Relaxed structures from a DFT study of the etch step *WO2 + *F → WO2F(g) (the W is an adatom, and takes F from the terrace) on W(110) with 8.0 F per nm² on its terrace

They can include metastable forms and reference structures, such as a clean host or a free molecule. Learned potentials proposed many of the starting structures, and made any amorphous part.

A slab (F9O2W65), relaxed in r2SCAN+rVV10 with the first 32 atoms held:
76
Lattice="10.9511 0 0 -3.6504 10.3248 0 0 0 22.5" pbc="T T F"
W 0.913 1.291 6
W 3.65 1.291 6
W 6.388 1.291 6
W 9.126 1.291 6
W 0 3.872 6
W 2.738 3.872 6
W 5.475 3.872 6
W 8.213 3.872 6
W -0.913 6.453 6
W 1.825 6.453 6
W 4.563 6.453 6
W 7.301 6.453 6
W -1.825 9.034 6
W 0.913 9.034 6
W 3.65 9.034 6
W 6.388 9.034 6
W 0 0 8.235
W 2.738 0 8.235
W 5.476 0 8.235
W 8.213 0 8.235
W -0.913 2.581 8.235
W 1.825 2.581 8.235
W 4.563 2.581 8.235
W 7.301 2.581 8.235
W -1.825 5.162 8.235
W 0.913 5.162 8.235
W 3.65 5.162 8.235
W 6.388 5.162 8.235
W -2.738 7.744 8.235
W 0 7.744 8.235
W 2.738 7.744 8.235
W 5.475 7.744 8.235
W -0.027 3.856 10.406
W -0.908 6.434 10.44
W 1.83 6.452 10.44
W 3.672 9.059 10.429
W 0.923 1.278 10.496
W 3.653 1.283 10.485
W 6.392 1.302 10.471
W 2.736 3.879 10.464
W 5.455 3.897 10.463
W 8.217 3.866 10.521
W 7.297 6.441 10.481
W 4.574 6.462 10.473
W -1.819 9.021 10.501
W 0.907 9.043 10.469
W 6.369 9.055 10.541
W 9.136 1.286 10.571
W 0.898 5.153 12.527
W -2.683 7.68 12.534
W 2.72 7.737 12.533
W 7.162 2.526 12.633
W 4.614 2.623 12.607
W 1.822 2.694 12.579
W 1.787 10.238 12.628
W -0.738 2.636 12.743
W 9.079 5.133 12.735
W 6.359 5.188 12.68
W 5.46 7.763 12.725
W 4.362 10.266 12.741
W 0.12 0.1 12.767
W -0.057 7.692 12.839
W -0.922 10.249 12.753
W 3.723 5.23 12.915
F 7.109 8.511 14.048
F 3.158 2.304 14.137
F 10.159 1.19 14.265
F 7.744 1.428 14.271
F 9.487 3.757 14.306
F 7.637 5.466 14.313
F 4.818 9.044 14.345
F 0.565 10.317 14.288
F 1.507 0.059 14.381
W 1.784 6.452 14.517
O 3.356 5.384 14.808
O 0.238 7.511 14.777

A slab (F9O2W65), relaxed in r2SCAN+rVV10 with the first 32 atoms held:
76
Lattice="10.9511 0 0 -3.6504 10.3248 0 0 0 22.5" pbc="T T F"
W 0.913 1.291 6
W 3.65 1.291 6
W 6.388 1.291 6
W 9.126 1.291 6
W 0 3.872 6
W 2.738 3.872 6
W 5.475 3.872 6
W 8.213 3.872 6
W -0.913 6.453 6
W 1.825 6.453 6
W 4.563 6.453 6
W 7.301 6.453 6
W -1.825 9.034 6
W 0.913 9.034 6
W 3.65 9.034 6
W 6.388 9.034 6
W 0 0 8.235
W 2.738 0 8.235
W 5.476 0 8.235
W 8.213 0 8.235
W -0.913 2.581 8.235
W 1.825 2.581 8.235
W 4.563 2.581 8.235
W 7.301 2.581 8.235
W -1.825 5.162 8.235
W 0.913 5.162 8.235
W 3.65 5.162 8.235
W 6.388 5.162 8.235
W -2.738 7.744 8.235
W 0 7.744 8.235
W 2.738 7.744 8.235
W 5.475 7.744 8.235
W 0.002 3.82 10.436
W 2.738 3.874 10.418
W -0.907 6.456 10.448
W 1.831 6.453 10.441
W 3.659 9.051 10.403
W 0.898 1.274 10.505
W 3.63 1.292 10.484
W 6.388 1.287 10.495
W 5.482 3.885 10.489
W 8.22 3.869 10.484
W 4.586 6.446 10.467
W 7.309 6.456 10.483
W -1.809 9.013 10.496
W 0.92 9.03 10.495
W 6.38 9.037 10.522
W 9.108 1.279 10.556
W 4.486 2.654 12.542
W 0.973 5.155 12.514
W -1.755 5.166 12.606
W -2.658 7.68 12.639
W 2.773 7.753 12.557
W -0.989 10.319 12.639
W 0.124 0.031 12.721
W 7.337 2.636 12.726
W -0.84 2.694 12.699
W 6.444 5.158 12.717
W 5.451 7.72 12.659
W 1.825 10.202 12.659
W 4.452 10.247 12.664
W 1.939 2.604 12.818
W 3.716 5.143 12.821
W -0.059 7.651 12.957
F 5.666 1.799 13.993
F 5.715 9.346 14.086
F -0.386 1.326 14.246
F 8.06 1.308 14.2
F 6.631 6.895 14.172
F 0.414 10.179 14.215
F -1.268 3.983 14.316
F 6.971 3.968 14.339
W 1.912 6.404 14.527
F 1.899 2.587 14.702
O 3.45 5.362 14.784
O 0.297 7.414 14.826

A slab (F9O2W65), relaxed in r2SCAN+rVV10 with the first 32 atoms held:
76
Lattice="10.9511 0 0 -3.6504 10.3248 0 0 0 22.5" pbc="T T F"
W 0.913 1.291 6
W 3.65 1.291 6
W 6.388 1.291 6
W 9.126 1.291 6
W 0 3.872 6
W 2.738 3.872 6
W 5.475 3.872 6
W 8.213 3.872 6
W -0.913 6.453 6
W 1.825 6.453 6
W 4.563 6.453 6
W 7.301 6.453 6
W -1.825 9.034 6
W 0.913 9.034 6
W 3.65 9.034 6
W 6.388 9.034 6
W 0 0 8.235
W 2.738 0 8.235
W 5.476 0 8.235
W 8.213 0 8.235
W -0.913 2.581 8.235
W 1.825 2.581 8.235
W 4.563 2.581 8.235
W 7.301 2.581 8.235
W -1.825 5.162 8.235
W 0.913 5.162 8.235
W 3.65 5.162 8.235
W 6.388 5.162 8.235
W -2.738 7.744 8.235
W 0 7.744 8.235
W 2.738 7.744 8.235
W 5.475 7.744 8.235
W -0.023 3.849 10.394
W 2.737 3.868 10.44
W -0.919 6.44 10.436
W 1.823 6.452 10.432
W 3.676 9.056 10.43
W 0.924 1.274 10.488
W 3.665 1.283 10.48
W 6.402 1.297 10.478
W 5.468 3.901 10.47
W 8.214 3.862 10.501
W 4.564 6.457 10.484
W 7.283 6.457 10.496
W -1.811 9.022 10.517
W 0.902 9.039 10.485
W 9.135 1.283 10.582
W 6.374 9.059 10.563
W 1.819 2.666 12.548
W 0.904 5.152 12.516
W 2.714 7.712 12.539
W 4.608 2.6 12.61
W -2.666 7.65 12.583
W 1.824 10.21 12.625
W -0.734 2.644 12.735
W 7.155 2.585 12.664
W 6.421 5.129 12.684
W 9.064 5.16 12.657
W 0.148 0.111 12.765
W 5.375 7.716 12.766
W 4.386 10.239 12.76
W -0.925 10.292 12.779
W 3.628 5.133 12.857
W -0.07 7.655 12.898
F 7.14 8.588 14.013
F 3.146 2.059 14.071
F 10.139 1.186 14.256
F 7.735 1.428 14.256
F 9.485 3.836 14.278
F 5.859 6.359 14.303
F 0.596 10.166 14.278
F 1.513 0.03 14.411
F 4.826 9.072 14.385
W 1.807 6.41 14.524
O 3.333 5.27 14.762
O 0.252 7.466 14.81

A slab (F8W64), relaxed in r2SCAN+rVV10 with the first 32 atoms held:
72
Lattice="10.9511 0 0 -3.6504 10.3248 0 0 0 22.5" pbc="T T F"
W 0.913 1.291 6
W 3.65 1.291 6
W 6.388 1.291 6
W 9.126 1.291 6
W 0 3.872 6
W 2.738 3.872 6
W 5.475 3.872 6
W 8.213 3.872 6
W -0.913 6.453 6
W 1.825 6.453 6
W 4.563 6.453 6
W 7.301 6.453 6
W -1.825 9.034 6
W 0.913 9.034 6
W 3.65 9.034 6
W 6.388 9.034 6
W 0 0 8.235
W 2.738 0 8.235
W 5.476 0 8.235
W 8.213 0 8.235
W -0.913 2.581 8.235
W 1.825 2.581 8.235
W 4.563 2.581 8.235
W 7.301 2.581 8.235
W -1.825 5.162 8.235
W 0.913 5.162 8.235
W 3.65 5.162 8.235
W 6.388 5.162 8.235
W -2.738 7.744 8.235
W 0 7.744 8.235
W 2.738 7.744 8.235
W 5.475 7.744 8.235
W 5.497 3.882 10.443
W -0.918 6.453 10.446
W 1.823 6.455 10.446
W 0.915 1.284 10.509
W 3.65 1.289 10.503
W 6.394 1.303 10.49
W 0 3.882 10.452
W 2.746 3.869 10.459
W 8.234 3.864 10.51
W 4.567 6.46 10.467
W 7.296 6.455 10.478
W -1.854 9.036 10.478
W 0.895 9.048 10.456
W 3.651 9.035 10.474
W 9.13 1.288 10.577
W 6.36 9.046 10.561
W 1.826 2.724 12.61
W 4.612 2.656 12.638
W 0.962 5.181 12.574
W 3.68 5.227 12.582
W 6.374 5.154 12.598
W 8.245 7.648 12.603
W -0.056 7.694 12.572
W 2.675 7.723 12.564
W 1.777 10.212 12.633
W 7.171 2.566 12.679
W 9.086 5.159 12.691
W -0.948 10.214 12.745
W 0.099 0.091 12.768
W -0.742 2.635 12.76
W 5.433 7.737 12.764
W 4.358 10.274 12.772
F 7.092 8.564 14.077
F 3.184 2.303 14.152
F 4.177 0.001 14.28
F 10.106 1.167 14.268
F 7.685 1.422 14.308
F 9.426 3.815 14.295
F 1.496 0.106 14.381
F 4.749 8.981 14.366

A slab (F9O2W65), relaxed in r2SCAN+rVV10 with the first 32 atoms held:
76
Lattice="10.9511 0 0 -3.6504 10.3248 0 0 0 22.5" pbc="T T F"
W 0.913 1.291 6
W 3.65 1.291 6
W 6.388 1.291 6
W 9.126 1.291 6
W 0 3.872 6
W 2.738 3.872 6
W 5.475 3.872 6
W 8.213 3.872 6
W -0.913 6.453 6
W 1.825 6.453 6
W 4.563 6.453 6
W 7.301 6.453 6
W -1.825 9.034 6
W 0.913 9.034 6
W 3.65 9.034 6
W 6.388 9.034 6
W 0 0 8.235
W 2.738 0 8.235
W 5.476 0 8.235
W 8.213 0 8.235
W -0.913 2.581 8.235
W 1.825 2.581 8.235
W 4.563 2.581 8.235
W 7.301 2.581 8.235
W -1.825 5.162 8.235
W 0.913 5.162 8.235
W 3.65 5.162 8.235
W 6.388 5.162 8.235
W -2.738 7.744 8.235
W 0 7.744 8.235
W 2.738 7.744 8.235
W 5.475 7.744 8.235
W 5.481 3.909 10.443
W -0.912 6.439 10.437
W 0.904 1.281 10.466
W 3.624 1.269 10.475
W 6.391 1.286 10.52
W 9.121 1.281 10.543
W 0.023 3.849 10.487
W 2.752 3.864 10.467
W 8.222 3.871 10.473
W 1.84 6.45 10.454
W 4.565 6.467 10.465
W 7.295 6.468 10.471
W -1.845 9.038 10.467
W 0.888 9.041 10.487
W 3.623 9.045 10.486
W 6.367 9.055 10.522
W 4.603 2.629 12.581
W 0.924 5.137 12.575
W 6.502 5.133 12.636
W 9.077 5.28 12.613
W -2.609 7.717 12.59
W 2.759 7.7 12.581
W -0.022 7.751 12.604
W -0.006 0.038 12.716
W 2.692 0.048 12.655
W -0.857 2.576 12.662
W 7.282 2.721 12.658
W 3.538 5.194 12.742
W 5.334 7.715 12.696
W 5.435 0.053 12.825
W 1.827 2.528 12.771
W 4.454 10.199 12.773
F 7.083 8.522 14.014
F -0.594 4.484 14.088
F 1.455 8.36 14.096
F 8.613 2.469 14.215
F 5.846 6.329 14.206
F 9.521 0.207 14.265
F 3.882 0.155 14.369
F 6.813 0.197 14.39
O 1.978 2.62 14.8
O 3.554 5.043 14.78
W 3.679 3.243 14.874
F 4.846 2.558 16.142

A slab (F9O2W65), relaxed in r2SCAN+rVV10 with the first 32 atoms held:
76
Lattice="10.9511 0 0 -3.6504 10.3248 0 0 0 22.5" pbc="T T F"
W 0.913 1.291 6
W 3.65 1.291 6
W 6.388 1.291 6
W 9.126 1.291 6
W 0 3.872 6
W 2.738 3.872 6
W 5.475 3.872 6
W 8.213 3.872 6
W -0.913 6.453 6
W 1.825 6.453 6
W 4.563 6.453 6
W 7.301 6.453 6
W -1.825 9.034 6
W 0.913 9.034 6
W 3.65 9.034 6
W 6.388 9.034 6
W 0 0 8.235
W 2.738 0 8.235
W 5.476 0 8.235
W 8.213 0 8.235
W -0.913 2.581 8.235
W 1.825 2.581 8.235
W 4.563 2.581 8.235
W 7.301 2.581 8.235
W -1.825 5.162 8.235
W 0.913 5.162 8.235
W 3.65 5.162 8.235
W 6.388 5.162 8.235
W -2.738 7.744 8.235
W 0 7.744 8.235
W 2.738 7.744 8.235
W 5.475 7.744 8.235
W 0.011 3.854 10.445
W 7.31 6.443 10.444
W 0.904 1.279 10.465
W 3.615 1.306 10.49
W 6.38 1.286 10.457
W 9.124 1.286 10.499
W 2.725 3.883 10.471
W 5.48 3.873 10.466
W 8.212 3.859 10.491
W -0.916 6.461 10.514
W 1.854 6.464 10.451
W 4.576 6.453 10.458
W -1.845 9.041 10.546
W 0.902 9.037 10.478
W 3.651 9.034 10.46
W 6.398 9.036 10.512
W 8.138 0.069 12.608
W -0.858 2.624 12.584
W 4.546 2.566 12.557
W 6.342 5.149 12.605
W -1.757 5.249 12.644
W 5.499 7.572 12.613
W 2.68 7.829 12.645
W 1.937 10.319 12.616
W 2.683 0.061 12.675
W 7.325 2.619 12.749
W 3.691 5.077 12.722
W 0.927 5.187 12.652
W 0.15 7.782 12.665
W 1.732 2.57 12.79
W 8.051 7.68 12.766
W 7.296 10.287 12.768
F 4.375 0.916 14.08
F 4.157 7.839 14.191
F -0.642 8.924 14.196
F 5.725 10.299 14.24
F 8.837 2.524 14.257
F 6.89 4.063 14.281
F -2.147 6.459 14.305
F -3.128 9.001 14.357
O 1.901 2.72 14.815
O 3.644 5.05 14.766
W 1.918 4.532 14.912
F 0.895 5.339 16.232

A slab (F9O2W65), relaxed in r2SCAN+rVV10 with the first 32 atoms held:
76
Lattice="10.9511 0 0 -3.6504 10.3248 0 0 0 22.5" pbc="T T F"
W 0.913 1.291 6
W 3.65 1.291 6
W 6.388 1.291 6
W 9.126 1.291 6
W 0 3.872 6
W 2.738 3.872 6
W 5.475 3.872 6
W 8.213 3.872 6
W -0.913 6.453 6
W 1.825 6.453 6
W 4.563 6.453 6
W 7.301 6.453 6
W -1.825 9.034 6
W 0.913 9.034 6
W 3.65 9.034 6
W 6.388 9.034 6
W 0 0 8.235
W 2.738 0 8.235
W 5.476 0 8.235
W 8.213 0 8.235
W -0.913 2.581 8.235
W 1.825 2.581 8.235
W 4.563 2.581 8.235
W 7.301 2.581 8.235
W -1.825 5.162 8.235
W 0.913 5.162 8.235
W 3.65 5.162 8.235
W 6.388 5.162 8.235
W -2.738 7.744 8.235
W 0 7.744 8.235
W 2.738 7.744 8.235
W 5.475 7.744 8.235
W -0.915 6.44 10.439
W 4.571 6.469 10.435
W 0.921 1.264 10.481
W 3.648 1.305 10.483
W 6.389 1.295 10.519
W 9.13 1.273 10.535
W 0.029 3.854 10.485
W 2.757 3.858 10.463
W 5.482 3.882 10.459
W 8.223 3.869 10.481
W 1.831 6.455 10.453
W 7.301 6.455 10.471
W -1.836 9.039 10.487
W 3.624 9.04 10.459
W 6.384 9.043 10.517
W 0.884 9.054 10.478
W 7.3 2.743 12.649
W 3.577 5.125 12.625
W 0.928 5.178 12.624
W 6.463 5.152 12.648
W -1.839 5.275 12.602
W -2.597 7.723 12.641
W 2.755 7.667 12.592
W 5.308 7.684 12.618
W -0.017 7.752 12.596
W 10.912 0.006 12.729
W 5.48 0.053 12.687
W 1.831 2.546 12.719
W -0.831 2.569 12.673
W 4.548 10.163 12.748
W 2.759 0.073 12.789
W 4.662 2.596 12.759
F -0.595 4.423 14.089
F 1.457 8.486 14.065
F 8.635 2.408 14.189
F 6.085 6.593 14.203
F 7.741 8.849 14.224
F 9.516 0.094 14.324
F 6.831 0.243 14.28
O 1.755 2.761 14.727
F -0.793 10.25 14.668
O 4.57 2.716 14.81
W 3.196 3.879 14.864
F 3.222 5.164 16.208
